Relaxed structures from a DFT study of Ti at the coincidence interface of Mo(110) with β-Si3N4(0001)

They can include metastable forms and reference structures, such as a clean host or a free molecule. Learned potentials proposed many of the starting structures, and made any amorphous part.

A periodic cell (Mo89N64Si48Ti), relaxed in r2SCAN with the first 43 atoms held:
202
Lattice="0 7.7175 0 -13.6428 0 0 -1.589 -1.1952 25.0863" pbc="T T T"
Mo -8.42 0.877 0.298
Mo -11.044 1.123 0.42
Mo -5.679 1.087 0.377
Mo -12.134 3.573 0.398
Mo -6.43 3.648 0.365
Mo -1.152 3.65 0.389
Mo -9.145 3.692 0.401
Mo -12.894 6.326 0.419
Mo -1.97 6.362 0.403
Mo -0.095 1.065 0.539
Mo -3.803 3.901 0.468
Mo -4.747 6.328 0.488
Mo -2.956 1.171 0.599
Mo -10.226 6.048 0.669
Mo -7.429 6.262 0.733
N -11.529 1.501 22.033
N -2.222 1.028 22.066
N -6.637 1.457 22.091
Si -14.833 2.458 22.116
N -9.056 4.964 22.099
N -4.761 5.199 22.065
N -13.46 5.405 22.12
Si -10.848 -0.092 22.189
Si -8.401 1.648 22.213
Si -4.013 3.615 22.18
N -2.261 3.849 22.215
Si -1.586 5.47 22.223
Si -7.99 6.339 22.232
N -9.079 0.025 22.329
N -4.514 -0.034 23.431
Si -12.052 2.371 23.426
N -13.751 2.521 23.428
Si -2.784 0.249 23.51
Si -5.623 1.343 23.496
Si -12.49 5.491 23.542
Si -5.175 6.053 23.508
N -11.491 -0.788 23.635
N -8.998 2.539 23.582
N -4.45 2.666 23.573
N -11.335 4.028 23.596
Si -9.538 4.213 23.588
N -6.906 6.341 23.62
N -2.11 6.243 23.74
Mo -10.153 2.354 2.575
Mo -7.408 2.399 2.604
Mo -0.169 4.972 2.603
Mo -11.982 7.513 2.642
Mo -6.499 -0.108 2.718
Mo -12.901 2.39 2.696
Mo -4.702 2.437 2.671
Mo -1.973 2.442 2.658
Mo -11.077 4.907 2.685
Mo -8.31 4.922 2.744
Mo -5.593 4.965 2.724
Mo -2.882 5.008 2.675
Mo -9.247 7.545 2.684
Mo -1.07 7.534 2.669
Mo -3.809 7.554 2.68
Mo -13.8 1.112 4.886
Mo -11.066 1.097 4.896
Mo -8.353 1.108 4.883
Mo -5.603 1.117 4.896
Mo -2.875 1.115 4.903
Mo -11.986 3.66 4.89
Mo -9.247 3.661 4.893
Mo -6.51 3.674 4.912
Mo -3.776 3.69 4.908
Mo -1.061 3.696 4.899
Mo -12.887 6.248 4.886
Mo -10.169 6.247 4.896
Mo -7.43 6.253 4.919
Mo -4.704 6.253 4.917
Mo -1.971 6.26 4.909
Mo -11.985 -0.179 7.117
Mo -9.238 -0.174 7.118
Mo -6.518 -0.171 7.136
Mo -3.78 -0.181 7.147
Mo -1.063 -0.175 7.129
Mo -12.89 2.398 7.119
Mo -10.156 2.39 7.108
Mo -7.412 2.408 7.122
Mo -4.684 2.4 7.123
Mo -1.974 2.401 7.132
Mo -13.798 4.964 7.14
Mo -11.073 4.959 7.12
Mo -8.348 4.971 7.113
Mo -5.588 4.977 7.14
Mo -2.871 4.976 7.144
Mo -11.074 1.123 9.32
Mo -8.327 1.114 9.323
Mo -5.622 1.051 9.312
Mo -9.244 3.672 9.331
Mo -6.528 3.691 9.299
Mo -10.158 6.226 9.343
Mo -12.881 6.253 9.331
Mo -2.879 1.091 9.358
Mo -13.824 1.162 9.361
Mo -11.954 3.662 9.373
Mo -3.783 3.696 9.386
Mo -1.067 3.697 9.375
Mo -7.399 6.221 9.372
Mo -4.708 6.258 9.398
Mo -1.991 6.268 9.404
Mo -9.196 -0.149 11.408
Mo -4.728 2.391 11.373
Mo -1.043 -0.174 11.54
Mo -12.021 -0.148 11.462
Mo -7.384 2.428 11.491
Mo -13.614 4.968 11.493
Mo -6.497 -0.072 11.624
Mo -10.199 2.331 11.582
Mo -12.89 2.363 11.586
Mo -8.362 4.841 11.56
Mo -10.976 5.031 11.573
Mo -2.83 4.982 11.644
Mo -3.796 -0.08 11.716
Mo -2.065 2.276 11.718
Ti -5.628 4.974 11.739
N -2.36 0.666 13.126
N -11.556 1.419 13.347
N -2.372 3.653 13.356
N -6.797 1.333 13.457
Si -4.117 3.526 13.497
N -9.127 4.981 13.534
N -4.695 5.198 13.503
Si -1.346 6.112 13.468
Si -10.905 -0.295 13.573
Si -8.532 1.598 13.578
Si -14.316 3.358 13.594
Si -8.014 6.335 13.578
N -9.172 -0.041 13.66
N -13.667 5.005 13.787
N -4.602 0.02 14.727
Si -2.845 0.257 14.8
Si -5.706 1.403 14.837
N -11.367 3.855 14.844
Si -12.046 2.229 14.853
Si -9.616 4.076 14.908
Si -5.254 6.104 14.871
N -13.788 2.469 14.976
N -8.922 2.477 15.015
N -4.62 2.775 14.974
Si -12.442 5.217 15.011
N -7.011 6.272 14.996
N -2.04 6.439 14.996
N -11.457 6.659 15.023
N -2.328 1.086 16.28
N -11.594 1.402 16.336
N -6.632 1.431 16.348
Si -1.23 2.458 16.33
N -2.278 3.882 16.282
N -4.775 5.281 16.347
Si -10.862 -0.195 16.424
N -9.103 -0.008 16.402
Si -8.389 1.608 16.418
Si -4.047 3.672 16.356
N -9.118 4.901 16.381
N -13.436 5.3 16.445
Si -1.555 5.49 16.378
Si -8.043 6.295 16.413
N -4.569 0.017 17.74
Si -2.812 0.214 17.743
Si -5.618 1.435 17.773
Si -12.115 2.269 17.762
N -13.887 2.41 17.779
N -4.552 2.844 17.804
N -11.394 3.88 17.798
Si -9.627 4.066 17.821
Si -5.284 6.121 17.788
N -7.05 6.283 17.846
N -2.052 6.337 17.818
N -8.868 2.473 17.85
Si -12.437 5.3 17.86
N -11.372 6.707 17.871
N -2.289 1.033 19.201
N -11.606 1.441 19.211
N -6.6 1.465 19.229
Si -1.231 2.447 19.219
N -2.274 3.869 19.239
N -4.796 5.265 19.227
Si -10.843 -0.15 19.292
N -9.084 0.025 19.322
Si -8.364 1.634 19.292
Si -4.034 3.672 19.252
N -9.104 4.91 19.256
N -13.436 5.347 19.287
Si -1.566 5.483 19.277
Si -8.039 6.318 19.297
Si -2.801 0.192 20.648
Si -12.103 2.321 20.625
N -13.868 2.449 20.641
N -11.36 -0.963 20.747
N -4.562 0.004 20.678
Si -5.608 1.428 20.663
N -8.863 2.483 20.73
N -4.522 2.814 20.691
N -11.384 3.932 20.715
Si -9.606 4.088 20.706
Si -12.429 5.353 20.708
Si -5.28 6.106 20.671
N -7.038 6.311 20.732
N -2.075 6.306 20.732

A periodic cell (Mo89N64Si48Ti), relaxed in r2SCAN with the first 43 atoms held:
202
Lattice="0 7.7175 0 -13.6428 0 0 -1.589 -1.1952 25.0863" pbc="T T T"
Mo -8.42 0.877 0.298
Mo -11.044 1.123 0.42
Mo -5.679 1.087 0.377
Mo -12.134 3.573 0.398
Mo -6.43 3.648 0.365
Mo -1.152 3.65 0.389
Mo -9.145 3.692 0.401
Mo -12.894 6.326 0.419
Mo -1.97 6.362 0.403
Mo -0.095 1.065 0.539
Mo -3.803 3.901 0.468
Mo -4.747 6.328 0.488
Mo -2.956 1.171 0.599
Mo -10.226 6.048 0.669
Mo -7.429 6.262 0.733
N -11.529 1.501 22.033
N -2.222 1.028 22.066
N -6.637 1.457 22.091
Si -14.833 2.458 22.116
N -9.056 4.964 22.099
N -4.761 5.199 22.065
N -13.46 5.405 22.12
Si -10.848 -0.092 22.189
Si -8.401 1.648 22.213
Si -4.013 3.615 22.18
N -2.261 3.849 22.215
Si -1.586 5.47 22.223
Si -7.99 6.339 22.232
N -9.079 0.025 22.329
N -4.514 -0.034 23.431
Si -12.052 2.371 23.426
N -13.751 2.521 23.428
Si -2.784 0.249 23.51
Si -5.623 1.343 23.496
Si -12.49 5.491 23.542
Si -5.175 6.053 23.508
N -11.491 -0.788 23.635
N -8.998 2.539 23.582
N -4.45 2.666 23.573
N -11.335 4.028 23.596
Si -9.538 4.213 23.588
N -6.906 6.341 23.62
N -2.11 6.243 23.74
Mo -10.157 2.354 2.577
Mo -7.412 2.397 2.604
Mo -0.169 4.972 2.603
Mo -11.984 7.512 2.644
Mo -6.5 -0.109 2.716
Mo -12.903 2.388 2.701
Mo -4.703 2.436 2.674
Mo -1.973 2.443 2.656
Mo -11.08 4.907 2.685
Mo -8.312 4.921 2.746
Mo -5.595 4.964 2.726
Mo -2.881 5.009 2.679
Mo -9.249 7.544 2.684
Mo -1.07 7.534 2.672
Mo -3.809 7.553 2.679
Mo -13.805 1.109 4.888
Mo -11.07 1.094 4.904
Mo -8.354 1.106 4.879
Mo -5.606 1.116 4.889
Mo -2.879 1.113 4.908
Mo -11.989 3.659 4.897
Mo -9.253 3.658 4.89
Mo -6.514 3.67 4.909
Mo -3.779 3.688 4.909
Mo -1.063 3.693 4.91
Mo -12.89 6.244 4.892
Mo -10.172 6.245 4.902
Mo -7.437 6.251 4.924
Mo -4.706 6.251 4.915
Mo -1.972 6.257 4.908
Mo -11.994 -0.18 7.121
Mo -9.254 -0.188 7.127
Mo -6.519 -0.182 7.139
Mo -3.782 -0.175 7.138
Mo -1.063 -0.176 7.142
Mo -12.892 2.398 7.131
Mo -10.158 2.38 7.11
Mo -7.425 2.397 7.119
Mo -4.689 2.399 7.121
Mo -1.976 2.403 7.136
Mo -13.804 4.965 7.146
Mo -11.076 4.953 7.126
Mo -8.347 4.957 7.111
Mo -5.595 4.971 7.141
Mo -2.878 4.982 7.153
Mo -5.625 1.046 9.313
Mo -11.083 1.111 9.325
Mo -8.324 1.113 9.323
Mo -6.531 3.687 9.287
Mo -10.151 6.231 9.331
Mo -7.424 6.227 9.348
Mo -2.897 1.081 9.365
Mo -13.834 1.151 9.362
Mo -11.958 3.65 9.384
Mo -9.268 3.673 9.36
Mo -3.786 3.692 9.381
Mo -1.08 3.688 9.383
Mo -12.862 6.226 9.36
Mo -4.726 6.234 9.426
Mo -2 6.265 9.414
Mo -9.199 -0.161 11.398
Mo -4.752 2.426 11.362
Mo -12.022 -0.156 11.473
Mo -1.041 -0.176 11.545
Mo -7.393 2.405 11.499
Mo -8.287 4.84 11.545
Mo -13.652 4.97 11.489
Mo -6.484 -0.092 11.624
Mo -10.158 2.293 11.586
Mo -12.876 2.379 11.568
Mo -3.792 -0.069 11.74
Mo -2.09 2.265 11.726
Mo -5.67 5.027 11.651
Mo -2.857 4.995 11.656
Ti -10.925 4.972 11.814
N -2.353 0.669 13.137
N -11.56 1.407 13.344
N -2.364 3.644 13.361
N -6.793 1.326 13.452
Si -4.109 3.51 13.496
N -9.199 5.006 13.509
N -4.671 5.177 13.498
Si -1.355 6.105 13.469
Si -10.901 -0.295 13.581
Si -8.528 1.597 13.586
Si -14.304 3.357 13.582
Si -8.033 6.327 13.568
N -9.17 -0.036 13.667
N -13.666 5.009 13.789
N -4.604 0.009 14.717
Si -2.846 0.251 14.805
Si -5.705 1.395 14.832
Si -12.051 2.223 14.843
N -11.373 3.859 14.81
Si -9.62 4.081 14.899
Si -5.259 6.091 14.856
N -13.788 2.466 14.97
N -8.914 2.488 15.015
N -4.617 2.764 14.973
Si -12.451 5.223 15.017
N -7.021 6.25 14.979
N -2.042 6.434 15
N -11.462 6.663 15.033
N -2.329 1.083 16.281
N -11.591 1.409 16.332
N -6.632 1.425 16.344
Si -1.231 2.455 16.326
N -2.28 3.878 16.283
N -4.779 5.275 16.338
Si -10.862 -0.191 16.427
N -9.103 -0.005 16.401
Si -8.387 1.612 16.418
Si -4.049 3.667 16.353
N -9.125 4.904 16.374
N -13.439 5.297 16.45
Si -1.559 5.485 16.38
Si -8.045 6.295 16.406
N -4.569 0.013 17.736
Si -2.812 0.212 17.744
Si -5.618 1.432 17.771
Si -12.116 2.272 17.759
N -13.887 2.409 17.776
N -8.866 2.476 17.849
N -4.554 2.841 17.803
N -11.394 3.883 17.789
Si -9.627 4.068 17.817
Si -5.285 6.117 17.781
N -7.051 6.281 17.839
N -2.054 6.334 17.819
Si -12.438 5.303 17.862
N -11.374 6.711 17.872
N -2.289 1.031 19.201
N -11.605 1.444 19.209
N -6.6 1.463 19.227
Si -1.231 2.445 19.217
N -2.274 3.867 19.238
N -4.797 5.263 19.223
Si -10.844 -0.148 19.293
N -9.084 0.026 19.32
Si -8.363 1.635 19.292
Si -4.035 3.671 19.251
N -9.105 4.912 19.253
N -13.436 5.346 19.288
Si -1.567 5.481 19.278
Si -8.039 6.319 19.294
Si -2.801 0.191 20.648
Si -12.103 2.322 20.624
N -13.868 2.449 20.64
N -11.361 -0.962 20.747
N -4.562 0.003 20.676
Si -5.608 1.427 20.663
N -8.863 2.484 20.729
N -4.523 2.813 20.691
N -11.383 3.933 20.713
Si -9.606 4.089 20.705
Si -12.429 5.353 20.709
Si -5.28 6.104 20.669
N -7.039 6.311 20.729
N -2.076 6.306 20.732

A periodic cell (Mo89N64Si48Ti), relaxed in r2SCAN with the first 43 atoms held:
202
Lattice="0 7.7175 0 -13.6428 0 0 -1.589 -1.1952 25.0863" pbc="T T T"
Mo -8.42 0.877 0.298
Mo -11.044 1.123 0.42
Mo -5.679 1.087 0.377
Mo -12.134 3.573 0.398
Mo -6.43 3.648 0.365
Mo -1.152 3.65 0.389
Mo -9.145 3.692 0.401
Mo -12.894 6.326 0.419
Mo -1.97 6.362 0.403
Mo -0.095 1.065 0.539
Mo -3.803 3.901 0.468
Mo -4.747 6.328 0.488
Mo -2.956 1.171 0.599
Mo -10.226 6.048 0.669
Mo -7.429 6.262 0.733
N -11.529 1.501 22.033
N -2.222 1.028 22.066
N -6.637 1.457 22.091
Si -14.833 2.458 22.116
N -9.056 4.964 22.099
N -4.761 5.199 22.065
N -13.46 5.405 22.12
Si -10.848 -0.092 22.189
Si -8.401 1.648 22.213
Si -4.013 3.615 22.18
N -2.261 3.849 22.215
Si -1.586 5.47 22.223
Si -7.99 6.339 22.232
N -9.079 0.025 22.329
N -4.514 -0.034 23.431
Si -12.052 2.371 23.426
N -13.751 2.521 23.428
Si -2.784 0.249 23.51
Si -5.623 1.343 23.496
Si -12.49 5.491 23.542
Si -5.175 6.053 23.508
N -11.491 -0.788 23.635
N -8.998 2.539 23.582
N -4.45 2.666 23.573
N -11.335 4.028 23.596
Si -9.538 4.213 23.588
N -6.906 6.341 23.62
N -2.11 6.243 23.74
Mo -10.156 2.352 2.576
Mo -7.411 2.399 2.605
Mo -0.172 4.973 2.6
Mo -11.984 7.512 2.644
Mo -6.501 -0.108 2.72
Mo -12.904 2.39 2.699
Mo -4.702 2.437 2.671
Mo -1.974 2.443 2.657
Mo -11.08 4.907 2.685
Mo -8.314 4.923 2.743
Mo -5.596 4.965 2.725
Mo -2.884 5.009 2.676
Mo -9.25 7.545 2.683
Mo -1.072 7.535 2.672
Mo -3.811 7.553 2.682
Mo -13.807 1.113 4.887
Mo -11.071 1.097 4.897
Mo -8.356 1.106 4.886
Mo -5.609 1.118 4.895
Mo -2.881 1.117 4.908
Mo -11.994 3.662 4.888
Mo -9.253 3.661 4.898
Mo -6.513 3.673 4.907
Mo -3.78 3.69 4.909
Mo -1.067 3.698 4.904
Mo -12.889 6.248 4.892
Mo -10.171 6.248 4.901
Mo -7.434 6.254 4.919
Mo -4.706 6.254 4.914
Mo -1.972 6.26 4.907
Mo -11.995 -0.177 7.117
Mo -9.251 -0.178 7.117
Mo -6.516 -0.181 7.138
Mo -3.782 -0.173 7.14
Mo -1.07 -0.17 7.132
Mo -12.893 2.401 7.127
Mo -10.167 2.392 7.103
Mo -7.428 2.393 7.126
Mo -4.695 2.404 7.122
Mo -1.98 2.408 7.134
Mo -13.805 4.968 7.146
Mo -11.077 4.964 7.129
Mo -8.345 4.961 7.111
Mo -5.597 4.972 7.143
Mo -2.88 4.985 7.153
Mo -11.068 1.113 9.34
Mo -8.333 1.124 9.32
Mo -5.627 1.053 9.312
Mo -9.244 3.673 9.322
Mo -6.529 3.7 9.297
Mo -10.164 6.216 9.342
Mo -12.885 6.254 9.325
Mo -2.9 1.091 9.365
Mo -13.833 1.164 9.36
Mo -11.961 3.653 9.368
Mo -3.785 3.698 9.384
Mo -1.079 3.701 9.39
Mo -7.429 6.239 9.363
Mo -4.724 6.242 9.423
Mo -2 6.271 9.42
Mo -4.756 2.428 11.365
Ti -9.212 -0.157 11.484
Mo -1.049 -0.177 11.537
Mo -12.02 -0.13 11.466
Mo -7.403 2.406 11.48
Mo -13.594 4.969 11.496
Mo -6.48 -0.095 11.626
Mo -12.902 2.357 11.586
Mo -10.199 2.354 11.591
Mo -8.321 4.845 11.555
Mo -10.992 4.984 11.558
Mo -5.659 5.036 11.647
Mo -2.078 2.275 11.718
Mo -2.867 5.002 11.66
Mo -3.816 -0.05 11.753
N -2.356 0.674 13.128
N -11.564 1.411 13.342
N -2.366 3.644 13.358
N -6.798 1.331 13.451
Si -4.113 3.515 13.499
N -9.104 4.973 13.527
N -4.664 5.185 13.502
Si -1.347 6.106 13.463
Si -10.906 -0.297 13.576
N -9.168 -0.048 13.638
Si -8.534 1.597 13.58
Si -14.311 3.353 13.591
Si -7.998 6.33 13.586
N -13.665 5.002 13.785
N -4.596 0.017 14.713
Si -2.838 0.257 14.801
Si -5.705 1.399 14.832
Si -12.044 2.225 14.85
N -11.361 3.852 14.836
Si -9.609 4.073 14.902
Si -5.243 6.098 14.864
N -13.784 2.467 14.976
N -8.924 2.47 15.017
N -4.619 2.77 14.975
Si -12.441 5.212 15.01
N -6.999 6.27 14.998
N -2.033 6.439 14.995
N -11.45 6.653 15.023
N -2.326 1.086 16.28
N -11.591 1.398 16.333
N -6.63 1.426 16.345
Si -1.227 2.457 16.33
N -2.275 3.88 16.281
N -4.767 5.28 16.343
Si -10.857 -0.199 16.424
N -9.099 -0.013 16.402
Si -8.386 1.603 16.419
Si -4.044 3.669 16.355
N -9.112 4.896 16.376
N -13.432 5.296 16.444
Si -1.552 5.488 16.376
Si -8.037 6.291 16.413
N -4.566 0.015 17.736
Si -2.808 0.213 17.743
Si -5.615 1.433 17.771
Si -12.112 2.266 17.76
N -13.884 2.409 17.778
N -8.865 2.47 17.849
N -4.551 2.843 17.803
N -11.39 3.877 17.794
Si -9.623 4.063 17.818
Si -5.28 6.119 17.785
N -7.045 6.279 17.846
N -2.049 6.336 17.817
Si -12.434 5.297 17.86
N -11.369 6.704 17.87
N -2.287 1.032 19.201
N -11.604 1.439 19.21
N -6.598 1.463 19.227
Si -1.228 2.446 19.218
N -2.272 3.868 19.238
N -4.793 5.264 19.226
Si -10.841 -0.152 19.292
N -9.082 0.023 19.321
Si -8.362 1.632 19.292
Si -4.032 3.671 19.252
N -9.101 4.908 19.254
N -13.434 5.345 19.286
Si -1.564 5.482 19.276
Si -8.036 6.316 19.297
Si -2.8 0.191 20.648
Si -12.102 2.321 20.624
N -13.867 2.449 20.641
N -11.359 -0.964 20.747
N -4.561 0.003 20.676
Si -5.607 1.428 20.663
N -8.862 2.483 20.729
N -4.522 2.813 20.691
N -11.383 3.931 20.714
Si -9.605 4.087 20.705
Si -12.428 5.352 20.709
Si -5.279 6.105 20.67
N -7.037 6.31 20.732
N -2.074 6.306 20.731

A periodic cell (Mo89N64Si48Ti), relaxed in r2SCAN with the first 43 atoms held:
202
Lattice="0 7.7175 0 -13.6428 0 0 -1.589 -1.1952 25.0863" pbc="T T T"
Mo -8.42 0.877 0.298
Mo -11.044 1.123 0.42
Mo -5.679 1.087 0.377
Mo -12.134 3.573 0.398
Mo -6.43 3.648 0.365
Mo -1.152 3.65 0.389
Mo -9.145 3.692 0.401
Mo -12.894 6.326 0.419
Mo -1.97 6.362 0.403
Mo -0.095 1.065 0.539
Mo -3.803 3.901 0.468
Mo -4.747 6.328 0.488
Mo -2.956 1.171 0.599
Mo -10.226 6.048 0.669
Mo -7.429 6.262 0.733
N -11.529 1.501 22.033
N -2.222 1.028 22.066
N -6.637 1.457 22.091
Si -14.833 2.458 22.116
N -9.056 4.964 22.099
N -4.761 5.199 22.065
N -13.46 5.405 22.12
Si -10.848 -0.092 22.189
Si -8.401 1.648 22.213
Si -4.013 3.615 22.18
N -2.261 3.849 22.215
Si -1.586 5.47 22.223
Si -7.99 6.339 22.232
N -9.079 0.025 22.329
N -4.514 -0.034 23.431
Si -12.052 2.371 23.426
N -13.751 2.521 23.428
Si -2.784 0.249 23.51
Si -5.623 1.343 23.496
Si -12.49 5.491 23.542
Si -5.175 6.053 23.508
N -11.491 -0.788 23.635
N -8.998 2.539 23.582
N -4.45 2.666 23.573
N -11.335 4.028 23.596
Si -9.538 4.213 23.588
N -6.906 6.341 23.62
N -2.11 6.243 23.74
Mo -10.156 2.357 2.578
Mo -7.409 2.402 2.6
Mo -0.17 4.975 2.603
Mo -11.984 7.516 2.646
Mo -6.501 -0.105 2.718
Mo -12.904 2.393 2.695
Mo -4.703 2.44 2.671
Mo -1.973 2.444 2.659
Mo -11.08 4.912 2.684
Mo -8.315 4.925 2.747
Mo -5.594 4.969 2.725
Mo -2.882 5.012 2.677
Mo -9.247 7.55 2.679
Mo -1.071 7.537 2.669
Mo -3.809 7.556 2.681
Mo -13.803 1.117 4.898
Mo -11.069 1.104 4.891
Mo -8.356 1.111 4.884
Mo -5.606 1.124 4.889
Mo -2.881 1.119 4.905
Mo -11.99 3.667 4.894
Mo -9.25 3.665 4.888
Mo -6.515 3.677 4.909
Mo -3.776 3.694 4.912
Mo -1.065 3.701 4.908
Mo -12.891 6.253 4.893
Mo -10.175 6.253 4.905
Mo -7.433 6.259 4.919
Mo -4.707 6.257 4.914
Mo -1.971 6.264 4.91
Mo -11.993 -0.178 7.131
Mo -9.25 -0.171 7.114
Mo -6.518 -0.17 7.136
Mo -3.777 -0.164 7.14
Mo -1.071 -0.158 7.131
Mo -12.891 2.402 7.123
Mo -10.167 2.393 7.112
Mo -7.419 2.408 7.116
Mo -4.691 2.411 7.121
Mo -1.974 2.421 7.144
Mo -13.803 4.972 7.149
Mo -11.072 4.959 7.119
Mo -8.35 4.972 7.115
Mo -5.591 4.981 7.14
Mo -2.88 4.995 7.15
Mo -11.071 1.142 9.32
Mo -8.329 1.127 9.318
Mo -5.622 1.053 9.316
Mo -9.245 3.676 9.331
Mo -6.53 3.702 9.295
Mo -10.157 6.234 9.349
Mo -7.424 6.238 9.348
Mo -12.871 6.268 9.327
Mo -2.903 1.092 9.36
Mo -13.831 1.167 9.354
Mo -11.977 3.686 9.406
Mo -3.781 3.699 9.388
Mo -1.077 3.694 9.382
Mo -4.73 6.251 9.417
Mo -1.989 6.263 9.425
Mo -9.186 -0.135 11.406
Mo -4.752 2.423 11.366
Mo -1.057 -0.156 11.531
Mo -12.022 -0.134 11.454
Mo -7.397 2.424 11.49
Mo -8.318 4.849 11.543
Mo -6.491 -0.087 11.622
Mo -12.882 2.347 11.584
Mo -10.186 2.346 11.588
Ti -13.576 5.005 11.602
Mo -10.936 5.049 11.598
Mo -5.648 5.037 11.643
Mo -2.875 5.014 11.649
Mo -2.081 2.271 11.712
Mo -3.793 -0.077 11.756
N -2.355 0.672 13.142
N -2.353 3.648 13.34
N -6.792 1.331 13.448
N -11.555 1.404 13.351
Si -4.101 3.519 13.493
N -9.151 4.982 13.515
N -4.657 5.187 13.5
Si -1.327 6.147 13.475
Si -10.901 -0.311 13.569
Si -8.53 1.593 13.578
Si -14.303 3.337 13.598
Si -8.02 6.326 13.568
N -9.17 -0.045 13.659
N -13.665 4.998 13.779
N -4.601 0.014 14.717
Si -2.844 0.257 14.811
Si -5.703 1.401 14.83
N -11.367 3.845 14.847
Si -12.041 2.217 14.853
Si -9.617 4.071 14.899
Si -5.252 6.094 14.858
N -13.784 2.456 14.982
N -8.916 2.474 15.012
N -4.61 2.768 14.968
Si -12.444 5.207 15.011
N -7.011 6.257 14.982
N -2.029 6.443 15.002
N -11.457 6.65 15.023
N -2.33 1.086 16.287
N -11.59 1.394 16.338
N -6.629 1.427 16.342
Si -1.228 2.455 16.335
N -2.275 3.879 16.28
N -4.772 5.278 16.34
Si -10.859 -0.203 16.422
N -9.1 -0.013 16.398
Si -8.387 1.604 16.415
Si -4.045 3.669 16.352
N -9.117 4.896 16.373
N -13.434 5.292 16.447
Si -1.551 5.486 16.38
Si -8.041 6.289 16.405
N -4.568 0.014 17.737
Si -2.81 0.211 17.747
Si -5.616 1.433 17.77
Si -12.112 2.264 17.762
N -13.884 2.407 17.781
N -8.865 2.469 17.847
N -4.551 2.842 17.801
N -11.391 3.875 17.798
Si -9.625 4.062 17.816
Si -5.283 6.117 17.783
N -7.048 6.278 17.84
N -2.05 6.334 17.819
Si -12.435 5.295 17.861
N -11.369 6.701 17.871
N -2.288 1.031 19.203
N -11.604 1.438 19.212
N -6.599 1.462 19.226
Si -1.229 2.444 19.22
N -2.273 3.866 19.238
N -4.795 5.263 19.224
Si -10.841 -0.153 19.292
N -9.082 0.022 19.319
Si -8.363 1.632 19.291
Si -4.033 3.67 19.25
N -9.101 4.907 19.253
N -13.434 5.344 19.287
Si -1.564 5.48 19.278
Si -8.037 6.316 19.293
Si -2.801 0.191 20.649
Si -12.102 2.32 20.624
N -13.867 2.448 20.642
N -11.359 -0.964 20.747
N -4.562 0.003 20.676
Si -5.607 1.427 20.663
N -8.862 2.482 20.728
N -4.522 2.813 20.69
N -11.382 3.931 20.715
Si -9.605 4.087 20.704
Si -12.428 5.352 20.709
Si -5.28 6.104 20.669
N -7.038 6.31 20.73
N -2.075 6.305 20.732
